Relaxed crystal structures

Cu6MgS6 (R-3m), relaxed in r2SCAN:
{"group": "R-3m", "cell": {"a": 3.746, "c": 52.981}, "sites": [["Cu", "6c", 0, 0, 0.0856], ["Cu", "6c", 0, 0, 0.1998], ["Cu", "6c", 0, 0, 0.2874], ["Mg", "3a", 0, 0, 0], ["S", "6c", 0, 0, 0.2435], ["S", "6c", 0, 0, 0.3621], ["S", "6c", 0, 0, 0.4802]]}

Pr2CuS (Cmcm), relaxed in r2SCAN:
{"group": "Cmcm", "cell": {"a": 4.052, "b": 23.876, "c": 4.116}, "sites": [["Pr", "4c", 0, 0.0699, 0.25], ["Pr", "4c", 0, 0.3118, 0.25], ["Cu", "4c", 0, 0.4668, 0.25], ["S", "4c", 0, 0.1915, 0.25]]}

Cu3VS4 (I-42m), relaxed in r2SCAN:
{"group": "I-42m", "cell": {"a": 5.239, "c": 10.329}, "sites": [["V", "2a", 0, 0, 0], ["Cu", "2b", 0, 0, 0.5], ["Cu", "4d", 0, 0.5, 0.25], ["S", "8i", 0.2417, 0.2417, 0.1224]]}

Pr2CuS (Pnma), no spin, relaxed in r2SCAN:
{"group": "Pbnm", "cell": {"a": 4.057, "b": 23.865, "c": 4.114}, "sites": [["Pr", "4c", 0.0316, 0.0698, 0.25], ["Pr", "4c", 0.0296, 0.3117, 0.25], ["Cu", "4c", 0.0138, 0.4666, 0.25], ["S", "4c", 0.03, 0.1913, 0.25]]}
